Relaxed structures: Hf2CTe2

In Hf2CTe2, every Hf atom was replaced by Ti, Zr or Sn. Each began in the structure of Hf2CTe2, and the atoms and the lattice relaxed within its symmetry.

Hf2CTe2 (I4/mmm), unstable to distortion according to a learned potential, relaxed in rev-vdW-DF2 (VASP):
{"group": "I4/mmm", "cell": {"a": 4.429, "c": 12.997}, "sites": [["C", "2b", 0, 0, 0.5], ["Hf", "4c", 0, 0.5, 0], ["Te", "4e", 0, 0, 0.1531]]}

Ti2CTe2 (I4/mmm), held on the lattice of Hf2CTe2, spin-polarized, relaxed in rev-vdW-DF2 (VASP):
{"group": "I4/mmm", "cell": {"a": 4.429, "c": 12.998}, "sites": [["C", "2b", 0, 0, 0.5], ["Te", "4e", 0, 0, 0.1433], ["Ti", "4c", 0, 0.5, 0]]}
